Relaxed point defects in Pt3Lu (Pm-3m)

Each is one defect in a periodic cell, named by the atoms that it adds and removes. Nearby atoms may have rearranged, and its site needn't be the most stable one. Unless it was free, the lattice is the bulk crystal's, which may come from another functional.

One Pt vacancy (Lu12Pt35), relaxed in r2SCAN:
47
Lattice="4.0518 8.1036 4.0518 4.0518 4.0518 -8.1036 -8.1036 4.0518 4.0518" pbc="T T T"
Lu 4.05 4.127 -8.024
Pt 2.026 2.05 -4.069
Pt 1.993 6.072 -4.078
Lu 4.053 8.028 -4.131
Lu 0 8.104 -4.052
Pt 6.078 10.13 -4.052
Pt -2.033 6.102 -4.03
Pt 4.037 10.081 -2.054
Pt 0.006 2.028 -2.002
Pt -2.016 4.042 -1.993
Pt 2.026 4.052 -2.026
Pt 0.001 6.025 -1.977
Pt -4.054 6.099 -2.027
Pt 4.046 6.075 -2.05
Pt -1.994 8.126 -2.022
Pt 2.03 8.076 -2.046
Pt 0.013 10.127 -2.03
Pt -1.988 12.136 -2.024
Pt 2.026 12.155 -2.026
Pt 6.04 12.175 -2.028
Lu -4.056 8.177 -0.079
Pt -2.049 2.027 0.036
Pt -2.026 6.078 0
Pt 2.026 6.054 0.017
Lu 0.022 8.092 0.007
Lu 4.052 8.104 0
Pt -2.003 10.129 -0.036
Pt 2.027 10.121 0.002
Lu 4.031 12.143 0.003
Lu 0.019 12.165 0.01
Lu 0.004 3.978 0.079
Pt -2.058 4.029 2.022
Pt -6.082 4.08 2.046
Pt -4.053 6.131 1.977
Pt 0.002 6.056 2.027
Pt -2.036 8.114 1.993
Pt 0 10.13 2.026
Pt -2.039 12.148 1.998
Pt 2.039 8.112 2.054
Pt -2.019 6.053 4.03
Lu -4.031 8.116 4.048
Lu -0.019 8.094 4.042
Pt -2.027 10.138 4.049
Lu -0.022 12.168 4.045
Pt -6.045 6.084 4.078
Pt -0.013 10.132 6.082
Pt -4.037 10.178 6.106
